Relaxed structures: amorphous Ge46Sb16Te38

A learned potential made each cell by melting and quenching, and DFT then relaxed it at 0 K.

A cell of the glass, with its volume free (Ge46Sb16Te38), relaxed in r2SCAN+rVV10:
100
Lattice="14.4151 0 0 0 14.4151 0 0 0 14.4151" pbc="T T T"
Ge 14.262 1.117 0.145
Sb 13.582 9.282 0.117
Te 9.32 12.073 0.107
Ge 4.103 2.402 0.245
Te 6.199 13.887 0.178
Te 2.229 13.93 0.427
Te 6.443 9.921 0.562
Ge 5.127 4.735 0.852
Ge 11.563 10.981 0.98
Sb 1.583 11.15 1.138
Sb 12.76 13.292 1.501
Te 7.463 3.581 1.604
Sb 1.468 6.18 1.562
Ge 3.471 7.905 2.037
Sb 11.302 3.856 2.216
Ge 13.856 7.671 2.401
Ge 10.028 7.769 2.368
Ge 5.602 13.304 2.585
Ge 5.124 6.302 2.825
Ge 5.521 10.852 2.916
Ge 3.263 14.272 2.898
Ge 3.222 10.105 3.001
Ge 9.575 1.611 3.051
Ge 11.861 6.269 3.079
Ge 10.894 9.985 3.128
Ge 14.266 11.805 3.147
Te 3.626 2.435 3.374
Sb 13.522 2.48 3.407
Sb 7.646 7.341 3.47
Ge 6.259 2.649 3.778
Te 11.407 14.147 3.778
Te 9.003 11.488 4.095
Te 7.121 0.212 4.273
Te 0.879 4.563 4.357
Ge 7.082 9.739 4.49
Te 1.225 13.605 4.617
Ge 0.063 8.4 4.683
Sb 4.169 5.442 5.2
Ge 2.261 9.504 5.151
Sb 12.659 10.328 5.155
Ge 8.594 5.879 5.513
Ge 12.119 3.169 5.595
Ge 6.62 4.401 5.603
Te 9.696 2.178 5.737
Sb 11.661 5.855 5.729
Ge 14.277 6.309 6.167
Te 4.73 12.56 6.161
Ge 2.285 11.715 6.28
Sb 3.822 7.895 6.71
Ge 6.206 9.171 6.754
Te 10.648 8.869 7.011
Ge 3.504 1.541 7.082
Te 13.479 2.008 7.518
Te 8.63 12.884 7.516
Ge 11.033 14.341 7.517
Ge 0.585 4.289 7.72
Sb 7.936 7.373 7.755
Ge 6.955 3.681 7.942
Te 0.149 9.241 8.018
Te 6.07 1.227 8.074
Te 3.2 4.059 8.14
Ge 6.001 11.197 8.242
Ge 10.252 11.041 8.441
Sb 1.367 11.726 8.811
Te 10.844 5.216 8.901
Te 12.37 12.438 9.005
Te 5.915 5.739 9.149
Ge 9.084 3.291 9.211
Te 2.367 0.304 9.262
Ge 3.817 10.753 9.521
Ge 10.156 1.068 9.568
Ge 4.823 0.009 10.385
Te 0.395 4.749 10.373
Te 3.228 8.319 10.4
Ge 0.1 8.442 10.562
Te 11.534 8.409 10.741
Ge 9.707 10.371 10.767
Sb 8.265 14.05 10.831
Ge 12.305 4.242 10.891
Te 7.364 9.317 10.995
Ge 11.772 1.835 11.342
Ge 1.707 2.432 11.481
Te 8.44 4.201 11.604
Te 14.031 0.49 11.745
Te 4.865 2.321 11.833
Te 0.222 10.81 11.941
Te 4.042 11.882 11.921
Sb 10.523 12.623 12.037
Ge 2.628 9.431 12.738
Ge 6.686 11.584 12.703
Sb 7.645 1.745 12.866
Te 5.588 6.313 13.213
Te 1.254 7.092 13.267
Ge 11.712 7.783 13.266
Te 12.523 5.226 13.386
Te 10.779 1.666 13.782
Te 1.588 3.3 14.122
Ge 10.098 4.317 14.2
Te 9.321 7.696 14.248
Ge 4.393 8.401 14.265

A cell of the glass, with its volume free (Ge46Sb16Te38), relaxed in r2SCAN+rVV10:
100
Lattice="14.4514 0 0 0 14.4514 0 0 0 14.4514" pbc="T T T"
Ge 4.102 10.689 0.25
Te 9.445 12.858 0.397
Ge 12.544 14.37 0.573
Sb 2.687 0.289 0.835
Ge 2.277 12.15 0.893
Ge 13.381 6.294 0.976
Te 2.834 8.467 0.952
Ge 9.218 2.428 1.292
Te 3.575 3.866 1.458
Ge 11.268 8.964 1.478
Te 6.235 10.926 1.65
Ge 0.16 0.778 1.825
Te 12.756 11.961 1.957
Te 10.744 6.159 2.089
Te 6.637 6.987 2.289
Sb 6.085 0.147 2.459
Ge 14.374 3.182 2.503
Ge 7.176 2.692 2.67
Ge 5.622 4.634 2.852
Te 10.911 1.225 2.984
Sb 1.138 5.661 3.204
Ge 2.532 11.41 3.23
Ge 10.046 12.539 3.195
Te 9.347 9.872 3.264
Ge 13.306 8.676 3.362
Ge 2.45 2.524 3.558
Ge 4.261 7.612 3.564
Ge 0.294 0.097 4.221
Ge 12.507 3.105 4.168
Ge 0.645 10.18 4.243
Sb 4.737 10.218 4.214
Ge 13.747 12.277 4.48
Te 7.695 13.348 4.507
Sb 4.36 0.879 4.593
Ge 11.428 5.364 4.608
Ge 2.439 13.435 4.705
Ge 13.594 6.648 4.797
Ge 11.462 9.379 4.878
Te 8.165 3.083 5.081
Ge 4.818 4.536 5.226
Sb 7.989 7.553 5.303
Sb 2.217 4.332 5.53
Ge 9.407 0.729 5.639
Te 2.353 9.009 5.952
Te 11.594 11.826 5.994
Sb 13.868 1.797 6.113
Te 5.383 6.928 6.249
Ge 5.834 2.497 6.408
Ge 9.712 5.676 6.465
Ge 10.991 7.841 6.777
Te 1.78 12.666 7.123
Ge 11.697 0.422 7.191
Sb 13.703 8.023 7.197
Ge 5.446 13.516 7.329
Te 8.935 9.373 7.541
Te 7.947 0.088 8.13
Te 3.14 1.937 8.053
Te 5.546 10.923 8.059
Te 11.266 2.883 8.169
Ge 2.895 10.483 8.28
Ge 13.288 11.287 8.336
Te 6.298 4.171 8.67
Ge 0.667 0.392 8.894
Te 2.324 5.982 9.088
Sb 13.959 5.907 9.229
Ge 4.293 14.388 9.418
Te 12.547 13.656 9.483
Ge 7.491 2.109 9.755
Ge 2.306 3.512 9.976
Te 12.02 9.632 10.099
Ge 9.742 3.028 10.245
Te 6.141 7.88 10.154
Ge 8.839 8.814 10.26
Te 14.329 2.727 10.396
Sb 10.034 5.734 10.402
Ge 7.34 5.588 10.603
Te 8.382 11.519 10.601
Sb 2.25 13.342 10.759
Ge 5.557 1.308 11.055
Ge 14.403 7.173 11.625
Te 1.506 9.399 11.639
Te 3.867 3.073 12.103
Sb 10.784 11.252 12.106
Te 4.777 10.64 12.175
Te 10.695 1.554 12.279
Sb 1.546 0.926 12.669
Ge 5.708 8.123 12.821
Te 13.892 13.118 12.847
Ge 3.147 7.615 12.901
Te 6.97 4.628 13.039
Te 1.47 5.555 13.086
Te 6.217 14.351 13.134
Sb 9.583 5.927 13.262
Te 12.403 7.645 13.262
Ge 7.386 11.409 13.352
Te 9.187 9.296 13.556
Ge 8.606 0.727 13.993
Ge 10.658 3.6 14.056
Sb 0.262 10.726 14.221
Te 13.252 3.716 14.424

A cell of the glass, with its volume free (Ge46Sb16Te38), relaxed in r2SCAN+rVV10:
100
Lattice="14.4444 0 0 0 14.4444 0 0 0 14.4444" pbc="T T T"
Ge 6.95 14.41 0.13
Te 3.555 5.336 0.259
Te 9.153 2.493 0.496
Te 7.226 10.672 0.468
Te 7.67 6.01 0.745
Sb 11.263 8.568 0.682
Sb 1.095 2.085 0.9
Ge 11.389 5.876 0.917
Ge 5.737 4.188 1.195
Sb 0.87 13.589 1.157
Te 10.653 12.349 1.271
Te 0.665 10.231 1.594
Te 12.769 2.076 1.696
Te 3.897 12.371 1.851
Sb 0.262 6.523 2.328
Ge 13.114 8.738 2.64
Ge 7.413 14.038 2.573
Ge 2.931 6.138 2.66
Te 4.356 8.411 2.743
Sb 9.176 8.875 2.68
Ge 6.318 11.838 2.659
Ge 2 2.379 3.446
Ge 11.09 5.382 3.404
Ge 2.522 10.438 3.556
Ge 6.129 3.903 3.695
Sb 9.835 13.588 3.699
Te 5.818 1.139 4.074
Te 10.013 3.089 4.136
Ge 3.616 4.207 4.08
Ge 2.866 0.071 4.187
Ge 13.222 10.765 4.24
Ge 13.441 5.349 4.348
Ge 9.335 10.974 4.342
Te 0.267 13.516 4.473
Sb 12.688 1.177 4.59
Ge 9.688 7.078 4.57
Ge 6.903 10.663 4.735
Ge 0.041 3.118 4.785
Ge 6.04 8.285 4.866
Ge 7.496 6.043 5.434
Te 0.625 9.413 5.698
Te 11.104 10.716 6.287
Ge 7.04 1.945 6.427
Ge 11.119 8.055 6.357
Ge 9.1 3.99 6.483
Te 3.032 5.065 6.549
Sb 13.637 6.998 6.517
Ge 3.473 11.283 6.541
Te 6.002 12.303 6.551
Sb 2.79 0.954 6.766
Ge 1.27 3.165 6.911
Te 4.408 8.673 6.956
Te 8.762 14.418 6.965
Te 12.641 1.03 7.745
Ge 10.167 2.079 7.817
Te 11.477 5 7.784
Te 7.35 6.604 8.111
Ge 6.761 9.3 8.154
Sb 5.261 0.864 8.258
Ge 1.491 13.687 8.426
Te 14.02 11.598 8.657
Sb 10.17 7.335 8.787
Ge 14.338 2.764 8.914
Te 3.455 12.073 9.242
Te 1.94 8.002 9.42
Te 5.04 3.369 9.79
Te 12.427 9.261 9.787
Te 10.397 12.675 9.887
Ge 1.154 1.014 10.105
Ge 13.914 7.05 10.097
Ge 10.02 2.66 10.279
Ge 1.489 10.476 10.271
Ge 13.195 4.418 10.388
Ge 6.125 9.567 10.644
Ge 12.86 12.912 10.74
Te 6.792 12.16 10.863
Te 8.159 0.896 10.953
Ge 2.864 2.462 11.164
Sb 8.824 4.917 11.239
Te 5.282 6.295 11.385
Te 1.346 4.509 11.632
Ge 6.906 3.074 11.777
Te 12.044 2.318 11.906
Te 8.374 8.755 11.93
Ge 14.14 0.293 11.96
Ge 2.78 7.186 11.988
Ge 9.162 11.624 12.088
Te 4.03 9.653 12.394
Te 13.686 7.453 12.82
Ge 0.914 10.444 12.813
Te 12.681 11.258 12.808
Te 1.828 12.982 12.841
Te 3.857 1.33 13.275
Ge 6.175 7.867 13.512
Sb 9.428 14.28 13.511
Sb 5.331 12.386 13.592
Ge 9.665 4.797 13.863
Ge 6.23 2.326 14.078
Sb 12.707 13.942 14.331
Sb 13.79 5.093 14.401

A cell of the glass, with its volume free (Ge46Sb16Te38), relaxed in r2SCAN+rVV10:
100
Lattice="14.4782 0 0 0 14.4782 0 0 0 14.4782" pbc="T T T"
Ge 1.383 9.863 0.117
Ge 4.769 3.459 0.191
Sb 9.883 12.123 0.203
Te 7.512 9.379 0.319
Ge 6.062 13.934 0.446
Ge 6.413 6.952 0.62
Sb 14.207 13.178 0.591
Ge 6.585 1.873 0.955
Ge 1.707 7.612 1.169
Ge 4.161 7.783 1.294
Sb 2.411 3.652 1.427
Te 13.397 10.588 1.502
Te 2.883 11.476 1.607
Te 11.175 3.072 1.888
Ge 9.928 6.924 1.981
Ge 6.447 12.766 2.606
Te 7.546 5.881 2.683
Ge 4.396 9.668 2.789
Sb 7.009 10.164 3
Te 3.64 1.14 3.148
Te 0.068 7.37 3.127
Te 0.056 1.468 3.275
Sb 11.113 13.177 3.28
Te 7.922 2.055 3.378
Sb 3.773 5.282 3.432
Sb 11.648 5.396 3.506
Te 10.456 9.122 3.453
Ge 11.949 1.264 3.697
Ge 8.441 13.862 3.721
Ge 0.059 13.331 4.158
Ge 4.591 13.366 4.183
Ge 1.449 5.747 4.736
Ge 2.391 12.298 4.773
Ge 4.082 3.061 4.94
Ge 3.275 9.93 4.965
Ge 8.673 7.875 5.331
Te 9.566 5.24 5.445
Ge 6.278 2.134 5.476
Ge 13.901 4.192 5.474
Ge 12.257 8.17 5.498
Te 13.598 10.559 5.841
Te 5.859 6.367 5.892
Sb 11.13 11.949 5.95
Ge 5.648 14.347 6.135
Te 11.278 1.872 6.195
Te 1.974 7.967 6.273
Te 8.053 13.361 6.291
Ge 0.03 14.363 6.469
Te 5.283 10.153 6.72
Ge 0.466 2.337 6.809
Ge 2.93 2.471 7.09
Ge 12.19 14.062 7.262
Sb 2.045 12.737 7.415
Te 13.512 5.981 7.517
Te 10.377 8.553 7.459
Te 7.639 2.854 7.605
Ge 4.29 7.803 7.871
Ge 6.068 4.883 7.955
Sb 4 0.227 8.209
Ge 10.878 5.944 8.153
Te 3.63 4.341 8.88
Ge 4.148 11.508 8.889
Ge 0.439 8.927 8.958
Ge 14.133 2.437 9.145
Te 13.165 11.031 9.317
Sb 7.158 12.897 9.558
Te 9.822 12.029 9.66
Te 7.079 6.385 9.808
Ge 11.96 13.74 9.78
Te 11.592 2.149 9.86
Te 2.917 9.419 10.029
Te 1.086 0.55 10.271
Ge 11.855 6.942 10.424
Sb 5.646 2.238 10.616
Te 0.524 4.522 10.583
Te 14.193 8.088 11.513
Te 8.005 0.639 11.571
Ge 6.796 4.509 11.632
Te 6.485 11.257 11.71
Ge 12.529 4.916 11.839
Te 9.804 8.076 11.792
Ge 13.242 10.542 11.889
Ge 1.624 2.426 12.036
Te 2.953 12.43 11.998
Ge 3.413 6.542 12.168
Sb 9.287 4.143 12.428
Ge 11.885 2.59 12.5
Ge 4.014 2.003 12.774
Ge 0.672 11.68 13.037
Ge 7.695 13.023 13.234
Ge 5.377 5.478 13.375
Te 3.883 8.921 13.356
Sb 11.439 9.788 13.803
Te 11.786 14.009 13.811
Te 14.302 1.998 13.858
Ge 9.903 6.379 13.91
Te 1.518 5.596 13.976
Sb 3.46 14.224 14.14
Sb 8.95 1.995 14.193
Te 12.505 6.019 14.252

A cell of the glass, with its volume free (Ge46Sb16Te38), relaxed in r2SCAN+rVV10:
100
Lattice="14.4008 0 0 0 14.4008 0 0 0 14.4008" pbc="T T T"
Te 10.159 0.662 0.731
Te 4.107 11.953 0.98
Sb 5.807 0.648 1.086
Te 1.262 7.836 1.121
Te 7.276 4.597 1.452
Ge 3.277 1.437 1.681
Sb 12.779 7.089 1.744
Sb 3.032 4.134 1.761
Te 13.045 2.764 1.911
Ge 6.317 11.021 1.893
Ge 9.911 3.943 1.993
Ge 14.304 10.988 2.147
Ge 4.946 8.95 2.31
Ge 8.747 8.45 2.379
Te 13.359 13.425 2.402
Te 10.547 10.847 2.479
Ge 0.623 4.103 2.872
Ge 12.63 9.378 3.136
Te 10.269 6.4 3.35
Te 6.338 6.887 3.435
Te 6.562 1.732 3.557
Sb 1.99 11.447 3.702
Sb 2.413 0.327 3.942
Ge 14.291 6.228 3.924
Te 7.464 12.086 4.09
Sb 3.3 9.1 4.429
Sb 4.009 4.696 4.476
Ge 8.514 9.58 4.67
Ge 2.116 6.728 4.87
Sb 1.815 2.927 5.013
Ge 12.605 12.824 4.967
Ge 4.823 0.472 5.098
Te 13.571 0.869 5.625
Sb 5.074 12.24 5.614
Te 9.898 14.347 5.623
Te 8.612 3.841 5.74
Ge 12.178 8.962 5.661
Te 12.989 4.854 5.866
Te 6.385 8.546 5.9
Ge 0.387 11.675 5.855
Ge 11.169 2.202 6.407
Te 10.152 10.397 6.532
Ge 11.382 6.82 6.713
Ge 14.218 9.557 7.004
Ge 4.705 2.061 7.079
Ge 1.362 7.531 7.134
Ge 7.206 2.343 7.437
Ge 9.197 5.809 7.367
Te 1.907 13.094 7.541
Ge 8.327 0.156 7.639
Te 5.301 5.59 7.602
Ge 6.369 13.037 7.786
Te 1.683 2.873 7.89
Ge 7.327 7.328 8.091
Ge 14.252 0.753 8.252
Te 3.244 9.028 8.3
Sb 0.033 5.512 8.498
Te 11.794 12.876 8.717
Te 4.816 0.285 9.083
Te 11.719 2.452 9.199
Te 12.035 7.237 9.281
Te 6.538 10.936 9.283
Sb 14.22 9.789 9.747
Ge 9.628 13.98 9.665
Sb 9.914 4.869 9.835
Ge 1.462 11.928 9.92
Te 7.553 3.013 9.973
Sb 4.86 4.181 9.98
Te 2.004 5.908 10.72
Ge 3.703 7.947 10.65
Ge 8.365 12.133 10.681
Ge 12.175 11.304 10.758
Te 9.875 10.044 10.916
Te 8.121 6.872 11.157
Te 0.213 13.935 11.17
Ge 5.557 6.384 11.276
Ge 10.574 1.182 11.361
Sb 3.597 11.98 11.673
Te 13.829 3.605 12.155
Te 3.207 2.061 12.27
Ge 2.998 9.499 12.451
Te 7.341 13.364 12.747
Sb 0.477 8.77 12.976
Ge 1.887 4.395 13.063
Te 6.827 9.317 13.093
Ge 12.338 12.146 13.124
Ge 1.613 12.958 13.203
Ge 12.003 0.204 13.262
Ge 9.166 2.273 13.253
Sb 6.533 2.906 13.713
Te 4.707 6.099 13.703
Te 11.125 8.284 13.745
Te 10.509 4.573 13.75
Ge 13.888 1.76 13.964
Ge 8.657 6.689 14.025
Ge 0.045 11.2 14.071
Ge 1.84 0.843 14.161
Ge 10.418 10.795 14.18
Ge 4.502 8.704 14.255
Ge 7.911 11.338 14.34

A cell of the glass, with its volume free (Ge46Sb16Te38), relaxed in r2SCAN+rVV10:
100
Lattice="14.391 0 0 0 14.391 0 0 0 14.391" pbc="T T T"
Te 1.415 2.378 0.112
Ge 7.899 11.382 0.144
Ge 7.804 8.963 0.2
Ge 11.618 12.531 0.188
Ge 5.42 8.521 0.509
Te 12.143 9.975 0.537
Ge 3.816 10.474 0.526
Ge 2.752 0.121 0.803
Te 11.676 2.836 0.921
Te 9.113 5.443 0.86
Te 2.495 5.866 1.269
Sb 1.533 8.599 1.732
Sb 9.093 1.16 1.761
Ge 9.19 7.899 1.93
Ge 6.773 4.622 2.046
Sb 13.9 1.526 2.06
Ge 12.049 5.333 2.138
Te 0.098 11.855 2.259
Sb 5.112 6.778 2.565
Sb 10.772 13.306 2.599
Te 6.513 0.088 2.709
Te 8.681 11.414 2.665
Ge 10.987 9.453 2.923
Te 4.246 11.513 2.975
Ge 2.165 13.291 3.064
Te 3.408 2.862 3.316
Ge 5.933 2.594 3.443
Te 13.678 7.931 3.448
Te 14.195 4.147 3.602
Te 7.541 7.934 3.981
Ge 8.217 5.257 4.25
Sb 3.206 8.593 4.196
Te 9.685 2.399 4.301
Ge 13.435 10.542 4.395
Te 10.779 5.903 4.649
Te 12.924 0.104 5.531
Ge 12.269 3.736 5.614
Te 1.536 10.585 5.615
Sb 1.416 13.994 5.748
Sb 2.097 2.499 5.926
Ge 6.245 2.615 5.883
Sb 2.501 6.153 5.937
Te 4.56 13.747 5.859
Te 8.574 13.12 6.091
Ge 8.237 1.274 6.203
Te 5.288 6.536 6.615
Sb 7.448 4.786 6.771
Sb 12.51 8.268 6.795
Te 5.972 9.896 6.965
Ge 4.388 1.637 7.173
Te 13.831 5.628 7.172
Ge 6.308 12.487 7.34
Te 10.301 10.603 7.565
Ge 0.425 9.365 7.666
Ge 12.821 0.852 8.081
Ge 2.28 7.78 8.076
Ge 8.327 8.892 8.432
Ge 8.933 1.707 8.548
Te 11.217 2.941 8.614
Te 0.659 2.136 8.719
Ge 4.249 9.042 8.872
Ge 14.34 11.489 8.902
Sb 2.499 12.429 9.017
Te 9.682 6.451 9.263
Ge 11.883 7.854 9.361
Ge 5.328 1.103 9.506
Ge 10.681 12.365 9.518
Ge 6.436 13.235 9.676
Ge 8.804 13.947 9.741
Ge 13.69 6.245 9.828
Ge 12.943 13.472 9.879
Te 7.113 2.99 9.963
Te 5.508 7.115 10.147
Ge 1.61 7.023 10.33
Ge 3.612 10.634 10.634
Ge 7.805 9.864 10.729
Sb 1.42 14.312 10.898
Te 2.563 4.698 11.107
Ge 11.664 9.235 11.343
Ge 9.929 10.939 11.303
Te 13.874 10.615 11.434
Ge 5.863 11.419 11.377
Te 3.833 1.388 11.64
Ge 13.208 4.599 11.597
Te 10.584 4.891 11.734
Ge 0.208 2.446 11.816
Te 12.365 0.934 12.063
Sb 2.209 8.918 12.242
Te 8.672 0.332 12.304
Te 8.231 7.772 12.323
Ge 4.608 7.783 12.613
Ge 9.637 12.436 13.18
Ge 3.787 5.575 13.297
Sb 11.211 7.402 13.272
Te 13.944 6.359 13.432
Te 1.446 12.802 13.507
Ge 5.592 11.985 13.839
Te 5.521 3.762 13.964
Ge 13.492 14.121 14.181
Sb 5.378 0.28 14.267
